Relaxed structures: amorphous Zr92La8 oxynitride with 12% N

A learned potential made each cell by melting and quenching, and DFT then relaxed it at 0 K.

A cell of the glass, with its volume free (La3N7O56Zr31), relaxed in r2SCAN+rVV10:
97
Lattice="10.8135 0 0 0 10.8135 0 0 0 10.8135" pbc="T T T"
O 0.656 0.246 0.034
N 3.431 1.67 0.345
Zr 4.943 0.047 0.429
Zr 7.809 3.742 0.386
O 8.988 2.12 0.463
Zr 2.533 5.085 0.646
La 7.689 8.479 0.627
O 3.835 6.499 0.823
O 0.901 6.151 0.987
O 6.895 10.643 1.147
O 1.207 3.107 1.205
O 4.325 9.1 1.262
O 9.368 4.664 1.54
O 1.703 8.753 1.47
O 6.851 5.393 1.636
O 6.867 2.704 1.891
O 9.47 7.201 1.883
Zr 8.275 1.115 2.013
O 3.509 4.069 2.028
Zr 2.996 2.059 2.424
O 4.348 0.478 2.502
Zr 5.519 4.231 2.571
Zr 0.487 7.544 2.579
O 9.29 10.223 2.721
Zr 0.017 3.752 2.844
O 7.146 7.777 2.787
Zr 3.154 9.532 2.833
O 1.819 0.365 3.08
Zr 8.13 5.959 3.148
N 9.739 2.018 3.403
N 0.872 5.736 3.628
O 4.565 2.644 3.779
Zr 10.78 0.255 3.989
O 7.224 1.028 3.992
O 1.66 2.94 3.951
O 4.676 5.476 3.955
O 3.25 7.843 3.956
O 0.619 8.935 4.101
N 6.947 4.498 4.211
O 9.523 4.465 4.319
La 7.642 9.367 4.32
O 5.04 9.783 4.38
Zr 2.771 5.938 4.524
Zr 5.25 1.021 4.819
Zr 8.187 2.846 4.771
O 8.791 7.041 4.866
Zr 5.422 4.645 5.729
Zr 10.586 5.767 5.667
O 9.704 10.055 5.708
O 0.626 1.089 5.844
Zr 4.422 8.452 5.807
Zr 2.027 2.595 5.912
O 6.277 2.669 5.882
O 3.258 4.259 5.889
O 3.527 1.194 6.044
O 2.63 9.478 6.045
N 1.572 6.772 6.069
O 4.292 6.515 6.226
Zr 0.708 8.719 6.214
O 6.588 8.414 6.288
O 6.185 0.27 6.603
N 8.827 2.225 6.688
O 0.656 4.064 6.72
Zr 8.125 7.084 6.919
O 9.08 5.2 6.995
O 6.652 5.646 7.046
O 10.128 7.47 7.013
Zr 9.952 0.502 7.386
Zr 6.958 1.91 7.684
O 4.469 9.237 7.723
Zr 2.869 10.615 7.781
O 5.195 3.722 7.939
La 2.653 5.724 7.901
N 0.839 9.95 8.047
Zr 9.775 3.673 8.07
Zr 6.494 9.615 8.135
O 8.127 0.15 8.32
O 2.615 1.77 8.463
O 7.708 8.065 8.621
O 10.75 1.948 8.682
O 7.836 3.403 9.012
Zr 6.273 5.234 9.008
O 4.787 6.523 9.093
O 5.569 1.051 9.28
Zr 4.288 2.68 9.546
O 2.141 7.455 9.503
O 10.703 4.71 9.569
O 2.727 4.11 9.722
O 3.08 9.947 9.828
Zr 0.988 9.22 10.086
O 5.769 9.181 10.054
O 7.981 5.757 10.158
Zr 1.3 1.954 10.263
Zr 3.968 7.98 10.288
O 10.093 8.128 10.346
O 5.67 3.918 10.55
Zr 9.972 6.126 10.757

A cell of the glass, with its volume free (La2N8O57Zr33), relaxed in r2SCAN+rVV10:
100
Lattice="10.833 0 0 0 10.833 0 0 0 10.833" pbc="T T T"
Zr 0.899 8.558 0.12
Zr 6.309 9.261 0.128
Zr 7.435 1.546 0.168
O 1.635 4.55 0.353
O 4.488 8.501 0.388
Zr 10.594 3.269 0.49
Zr 8.896 6.741 0.569
O 8.468 10.393 0.615
O 1.522 2.046 0.81
O 5.97 0.278 1.039
O 9.258 1.867 1.047
N 6.603 3.238 0.968
Zr 3.424 6.642 0.975
O 9.7 4.956 1.135
O 3.851 2.918 1.412
O 10.369 7.79 1.5
O 0.451 10.201 1.68
Zr 2.161 0.336 1.77
O 2.13 8.046 1.954
O 6.809 8.679 1.965
O 7.832 6.183 2.204
Zr 9.481 10.823 2.324
Zr 2.146 3.479 2.559
O 2.73 5.427 2.625
O 4.632 7.095 2.622
Zr 5.633 3.389 2.848
O 0.093 3.55 2.813
O 3.87 10.599 2.822
Zr 6.019 10.47 3.017
Zr 9.228 4.824 3.211
Zr 0.389 8.019 3.441
O 7.674 3.471 3.531
Zr 6.533 7.115 3.514
N 1.883 1.552 3.596
Zr 3.567 8.644 3.598
O 9.621 9.186 3.583
O 7.825 0.048 3.685
O 9.741 1.414 3.747
N 5.706 1.591 3.934
O 3.814 3.371 3.895
O 10.685 6.106 3.885
O 1.683 9.457 4.101
N 5.639 5.25 4.273
N 5.601 8.849 4.32
Zr 3.667 1.289 4.624
Zr 3.552 5.396 4.577
O 8.167 6.159 4.736
Zr 7.766 1.884 4.752
Zr 0.221 2.404 4.884
O 2.8 7.298 4.904
O 1.762 4.01 5.094
O 9.747 3.992 5.238
O 3.676 10.086 5.54
N 0.058 7.989 5.788
La 9.218 9.878 5.777
Zr 6.83 5.17 6.038
Zr 10.228 6.05 5.963
O 9.155 1.522 6.189
Zr 1.844 8.983 6.204
O 6.713 10.701 6.279
O 0.594 10.768 6.326
O 7.153 3.16 6.422
O 3.617 2.132 6.458
O 6.425 7.312 6.487
Zr 5.398 9.161 6.456
O 3.789 5.117 6.597
O 0.522 2.508 7.002
Zr 2.299 3.589 7.076
O 0.805 5.436 7.321
O 8.61 5.661 7.284
O 3.568 7.909 7.388
La 5.728 1.488 7.8
Zr 9.214 2.924 7.828
O 8.531 8.783 7.786
O 6.015 5.317 8.082
O 2.009 9.788 8.127
Zr 0.861 0.615 8.247
O 4.731 10.275 8.189
Zr 4.146 6.186 8.352
Zr 7.434 7.093 8.413
O 9.636 1.024 8.646
O 2.743 4.636 8.838
O 2.236 1.989 8.876
O 5.58 7.853 9.03
O 7.577 2.76 9.201
Zr 0.813 5.542 9.35
Zr 3.553 9.082 9.309
N 10.405 3.805 9.359
Zr 8.891 10.009 9.369
O 7.02 0.074 9.469
O 4.864 2.88 9.469
O 0.028 9.933 9.695
O 10.462 7.064 9.916
O 7.749 5.74 9.998
N 2.389 7.266 9.969
Zr 6.305 4.3 10.116
O 7.964 8.241 10.197
Zr 3.071 3.143 10.346
O 4.584 5.439 10.545
O 2.484 10.131 10.806

A cell of the glass, with its volume free (La4N8O58Zr32), relaxed in r2SCAN+rVV10:
102
Lattice="11.0372 0 0 0 11.0372 0 0 0 11.0372" pbc="T T T"
N 2.967 8.926 0.094
O 10.845 5.678 0.185
O 8.74 3.907 0.339
O 7.985 6.373 0.363
Zr 1.765 10.908 0.642
La 10.956 3.045 0.677
O 2.948 4.457 0.652
N 1.879 1.837 0.894
Zr 6.088 0.268 0.97
Zr 3.679 2.491 1.165
O 6.11 4.309 1.21
O 10.411 8.439 1.276
O 8.024 10.389 1.304
Zr 6.306 6.319 1.392
O 5.788 8.485 1.374
N 10.598 0.291 1.629
O 7.197 1.861 1.641
N 1.632 6.964 1.741
O 4.142 0.434 1.797
Zr 3.162 8.32 2.025
La 10.071 6.201 2.299
Zr 2.48 5.22 2.515
O 4.187 6.529 2.494
O 1.855 9.892 2.453
Zr 8.874 0.896 2.758
O 9.464 2.873 2.78
O 3.649 3.431 2.912
O 8.014 7.203 2.93
Zr 7.395 9.129 2.929
O 0.627 4.447 3.012
Zr 10.931 9.5 2.996
O 6.281 10.821 3.047
La 6.998 3.456 3.401
O 6.255 5.657 3.684
O 4.121 8.955 3.784
N 9.023 10.066 3.867
Zr 4.447 10.972 3.873
O 10.867 7.696 4.042
O 8.967 4.963 4.326
O 2.879 1.095 4.37
O 5.291 2.033 4.402
O 10.493 1.349 4.538
Zr 4.67 6.708 4.494
Zr 10.473 3.436 4.571
O 3.305 5.252 4.649
O 7.893 1.446 4.682
O 6.55 8.358 4.732
Zr 3.448 3.132 4.941
Zr 7.83 6.535 4.951
O 0.562 10.027 5.051
Zr 1.272 0.964 5.537
N 1.414 3.076 5.476
Zr 9.297 0.117 5.784
O 5.277 10.769 5.796
O 3.807 7.787 5.997
Zr 0.072 8.178 5.994
Zr 6.275 1.734 6.235
O 6.163 6.43 6.214
O 6.749 3.724 6.283
O 9.244 7.137 6.287
Zr 5.468 8.923 6.485
O 10.012 3.455 6.637
O 1.216 6.569 6.638
O 4.273 2.718 6.762
O 9.801 9.463 7.012
O 10.84 0.882 7.133
O 2.397 0.746 7.263
N 8.084 0.968 7.25
La 0.993 4.372 7.559
O 1.435 9.002 7.622
O 7.036 9.132 7.639
Zr 2.785 7.418 7.712
Zr 6.293 4.971 7.782
O 4.178 5.752 7.95
O 5.582 1.022 8.162
Zr 8.753 8.042 8.189
Zr 9.42 2.266 8.361
O 4.391 8.647 8.35
Zr 3.713 1.706 8.547
Zr 0.988 10.807 8.525
O 7.687 6.306 8.561
Zr 7.186 10.949 8.833
O 7.935 3.763 8.891
O 2.733 3.407 9.072
O 10.558 3.825 9.292
O 10.234 7.154 9.264
O 5.477 4.034 9.46
O 2.159 6.51 9.51
O 8.592 9.494 9.615
O 2.562 0.359 9.706
O 10.692 1.046 9.686
Zr 3.736 5.083 9.859
Zr 9.127 5.379 9.963
N 8.098 1.189 10.161
O 0.461 9.725 10.306
O 5.82 10.256 10.29
Zr 4.775 8.547 10.363
Zr 7.009 3.047 10.719
O 5.02 6.535 10.739
O 5.15 1.855 10.871
Zr 0.78 7.547 10.866
Zr 9.602 10.672 10.915

A cell of the glass, with its volume free (La2N8O57Zr33), relaxed in r2SCAN+rVV10:
100
Lattice="10.8337 0 0 0 10.8337 0 0 0 10.8337" pbc="T T T"
O 9.707 0.022 0.051
Zr 9.11 5.274 0.065
O 8.016 7.048 0.12
Zr 9.77 8.755 0.162
O 3.212 4.766 0.343
O 0.986 9.354 0.378
Zr 0.691 0.773 0.807
Zr 3.972 6.651 0.846
O 4.754 2.642 0.907
O 6.054 10.786 0.988
N 5.643 8.049 1.129
O 3.266 8.613 1.106
Zr 8.152 0.569 1.269
Zr 1.51 4.395 1.312
N 1.754 2.378 1.384
N 8.198 9.256 1.48
O 3.542 0.302 1.567
O 9.875 1.788 1.802
O 2.067 6.497 1.927
Zr 6.347 3.981 1.967
O 10.38 7.802 2.042
O 10.468 4.818 2.077
O 7.457 2.31 2.312
N 8.051 5.2 2.343
Zr 7.159 7.225 2.277
Zr 1.575 8.467 2.3
O 5.179 5.685 2.378
Zr 4.787 9.573 2.384
Zr 3.444 2.125 2.565
N 0.466 10.376 2.721
O 2.697 4.075 3.03
Zr 9.347 3.232 3.107
Zr 9.417 9.427 3.326
O 8.146 0.181 3.4
O 5.21 3.069 3.529
Zr 10.102 6.382 3.601
O 3.112 9.087 3.603
O 6.08 8.446 3.693
O 5.17 0.233 3.817
N 8.544 7.669 4.112
O 2.749 1.174 4.299
O 0.096 2.414 4.257
Zr 0.813 0.523 4.446
Zr 6.759 1.389 4.407
Zr 4.129 4.773 4.351
O 0.844 7.634 4.388
O 8.07 2.919 4.717
O 10.11 4.822 4.842
O 4.068 6.642 5.057
O 10.141 10.128 5.137
Zr 2.767 8.034 5.39
Zr 6.977 8.561 5.536
Zr 3.999 0.175 5.633
N 2.899 3.845 5.738
Zr 0.911 3.694 5.761
O 5.481 4.472 5.862
O 1.823 10.07 5.93
O 5.419 1.652 5.988
O 7.202 10.64 5.978
O 4.556 9.081 6.14
La 7.779 4.464 6.425
O 7.084 6.79 6.6
Zr 10.829 9.01 6.748
O 8.641 8.857 6.886
O 0.608 2.124 6.967
Zr 4.367 3.121 7.073
O 2.155 7.151 7.087
O 3.225 1.228 7.235
O 0.405 4.627 7.537
O 10.365 7.201 7.502
La 4.736 6.559 7.721
O 10.291 10.717 7.737
Zr 8.315 0.043 7.809
N 8.568 2.271 7.801
Zr 1.473 0.658 8.141
O 6.163 4.043 8.187
O 3.531 4.524 8.374
Zr 8.359 7.31 8.368
O 1.406 9.392 8.395
Zr 0.963 6.253 8.685
O 6.41 7.99 8.696
Zr 10.328 3.171 8.752
O 8.666 5.271 8.769
O 4.947 2.179 9.149
Zr 7.265 2.678 9.306
O 8.545 9.152 9.366
O 7.196 0.6 9.585
O 0.512 1.728 9.612
O 2.578 7.11 9.77
O 4.647 9.701 9.802
O 2.572 0.421 9.955
Zr 4.671 4.113 10.014
O 5.057 6.107 10.032
O 10.332 7.005 10.014
Zr 2.645 9.12 9.968
O 0.361 4.664 10.207
O 8.981 3.205 10.378
Zr 6.57 9.015 10.445
Zr 4.539 0.808 10.606
O 6.683 4.139 10.822

A cell of the glass, with its volume free (La3N7O56Zr31), relaxed in r2SCAN+rVV10:
97
Lattice="10.686 0 0 0 10.686 0 0 0 10.686" pbc="T T T"
Zr 8.668 7.423 0.225
O 10.624 7.993 0.179
Zr 4.395 5.391 0.434
O 0.172 0.087 0.639
Zr 9.878 1.881 0.75
O 3.305 3.515 0.699
O 2.356 5.877 0.662
O 5.752 1.263 0.798
N 10.415 5.263 0.828
O 5.41 9.344 0.897
O 3.058 0.844 1.434
O 5.817 4.001 1.383
O 1.001 2.668 1.538
O 8.296 3.122 1.609
Zr 0.981 6.906 1.634
O 7.75 6.122 1.687
O 7.968 8.657 1.76
Zr 6.165 7.584 2.085
O 1.707 8.876 2.075
N 4.446 6.421 2.208
Zr 4.825 10.68 2.326
Zr 9.218 4.958 2.427
Zr 1.135 0.24 2.498
Zr 2.826 2.784 2.549
O 9.917 1.138 2.86
Zr 6.434 3.105 3.148
O 9.973 6.803 3.092
O 4.654 1.923 3.353
O 5.883 9.321 3.44
O 1.763 6.64 3.638
La 8.607 9.89 3.706
O 2.741 4.251 3.832
O 3.354 10.308 3.764
O 1.865 1.718 4.016
O 7.301 1.455 4.146
O 7.984 4.087 4.105
O 10.555 4.077 4.109
Zr 4.027 5.827 4.053
Zr 2.263 8.583 4.086
O 6.34 6.854 4.201
O 0.604 9.871 4.163
O 5.482 4.374 4.409
O 3.935 7.725 4.724
Zr 9.371 2.452 4.938
Zr 10.486 6.817 5.07
Zr 3.432 1.102 5.419
Zr 1.414 4.008 5.507
Zr 7.007 5.421 5.548
Zr 5.621 8.51 5.49
O 9.51 8.483 5.479
O 9.523 0.535 5.63
O 7.215 9.779 5.656
O 1.422 8.043 5.897
O 8.93 5.814 5.999
Zr 6.659 1.02 6.187
O 4.818 10.351 6.217
O 3.256 5.241 6.306
O 5.034 2.21 6.366
Zr 0.311 9.871 6.373
O 7.956 2.62 6.496
O 2.645 2.724 6.514
O 0.787 5.659 6.465
N 2.229 0.058 6.723
N 10.628 2.864 6.674
O 6.721 7.268 6.664
O 4.198 7.847 7.24
O 6.026 4.932 7.268
Zr 4.273 3.899 7.636
La 8.302 8.791 7.643
Zr 2.382 6.649 7.725
O 7.411 0.464 8.014
Zr 1.324 1.792 7.992
O 10.618 8.409 8
Zr 3.753 9.739 8.077
N 10.462 0.267 8.217
Zr 8.994 1.831 8.23
La 9.687 5.1 8.193
Zr 5.72 6.791 8.531
O 5.872 8.891 8.756
O 1.169 5.484 8.945
N 3.978 5.674 8.926
O 2.704 2.984 9.01
O 2.38 8.458 8.954
O 4.872 0.446 9.111
O 8.072 3.585 9.118
O 8.111 6.703 9.054
O 2.325 0.356 9.425
O 5.225 3.115 9.443
N 10.643 2.736 9.6
Zr 0.676 9.544 9.597
O 8.287 9.224 9.965
Zr 6.581 10.305 10.107
O 8.157 1.266 10.329
Zr 3.755 1.679 10.251
Zr 1.328 4.167 10.507
Zr 6.896 2.975 10.59
O 5.912 6.739 10.628

A cell of the glass, with its volume free (La2N8O55Zr32), relaxed in r2SCAN+rVV10:
97
Lattice="10.6895 0 0 0 10.6895 0 0 0 10.6895" pbc="T T T"
O 10.253 8.987 0.13
O 3.453 4.135 0.28
O 5.15 7.156 0.261
Zr 6.38 9.002 0.341
O 2.077 6.845 0.364
Zr 5.112 2.991 0.543
Zr 8.384 3.46 0.712
N 6.631 4.75 0.814
Zr 3.585 0.143 0.911
Zr 10.187 0.252 1.027
O 10.496 4.015 1.02
Zr 1.836 3.016 1.101
O 10.345 6.596 1.172
O 8.101 9.979 1.387
Zr 1.459 8.347 1.597
N 5.409 10.331 1.61
Zr 8.955 8.054 1.797
O 8.79 1.664 1.86
N 3.497 2.024 1.931
Zr 5.678 6.207 2.156
O 1.791 4.579 2.441
O 6.768 7.972 2.379
Zr 6.932 0.718 2.527
O 0.562 1.527 2.525
O 6.139 2.573 2.498
O 3.885 7.002 2.525
N 10.604 9.431 2.638
N 2.686 9.739 2.597
Zr 10.487 5.198 2.782
N 8.667 4.061 2.893
O 4.803 4.58 3.234
O 1.277 6.955 3.289
O 9.322 6.952 3.584
Zr 9.659 2.312 3.683
Zr 1.324 10.664 3.806
Zr 4.12 2.451 3.851
Zr 2.936 5.708 3.889
La 4.647 8.93 3.867
Zr 6.937 4.088 4.016
O 5.427 0.551 4.116
O 6.753 6.06 4.111
O 7.943 1.307 4.389
O 0.162 3.799 4.436
O 2.702 1.254 4.819
O 2.877 3.805 4.817
Zr 0.23 7.674 4.939
O 0.009 1.245 5.122
O 4.039 7.011 5.083
O 5.66 2.909 5.318
O 9.18 8.964 5.274
Zr 7.901 7.408 5.365
O 1.087 9.429 5.43
O 6.276 8.55 5.612
O 1.64 6.309 5.696
Zr 6.385 0.959 5.887
Zr 1.477 2.711 5.886
O 7.855 4.148 5.907
O 9.629 6.399 6.104
Zr 9.853 10.594 6.543
O 4.984 10.496 6.837
Zr 3.212 6.7 6.91
O 4.282 4.907 7.001
O 7.666 10.513 6.978
Zr 6.043 3.992 7.194
O 0.231 3.675 7.285
Zr 9.309 4.869 7.37
O 0.921 1.01 7.497
O 2.884 2.625 7.452
O 7.824 7.763 7.529
O 9.152 1.653 7.592
O 6.35 2.071 7.689
Zr 6.102 8.913 7.687
O 3.056 8.508 7.825
O 10.272 9.407 8
O 7.404 5.195 8.123
La 3.085 0.236 8.166
O 5.222 7.103 8.351
Zr 3.28 4.085 8.799
N 2.431 5.956 8.761
O 10.103 6.349 8.837
Zr 7.697 1.055 8.883
Zr 0.043 2.199 8.928
Zr 9.176 8.188 9.111
O 5.316 4.081 9.221
O 7.441 9.74 9.334
O 9.212 3.745 9.452
O 4.917 9.433 9.57
O 1.372 3.652 9.742
Zr 3.473 7.717 9.725
Zr 6.525 5.995 9.777
O 9.363 1.092 10.045
O 4.076 1.52 10.04
Zr 0.73 5.617 10.168
O 6.946 2.073 10.596
N 7.845 7.394 10.611
O 2.486 9.347 10.601
O 1.12 1.24 10.688
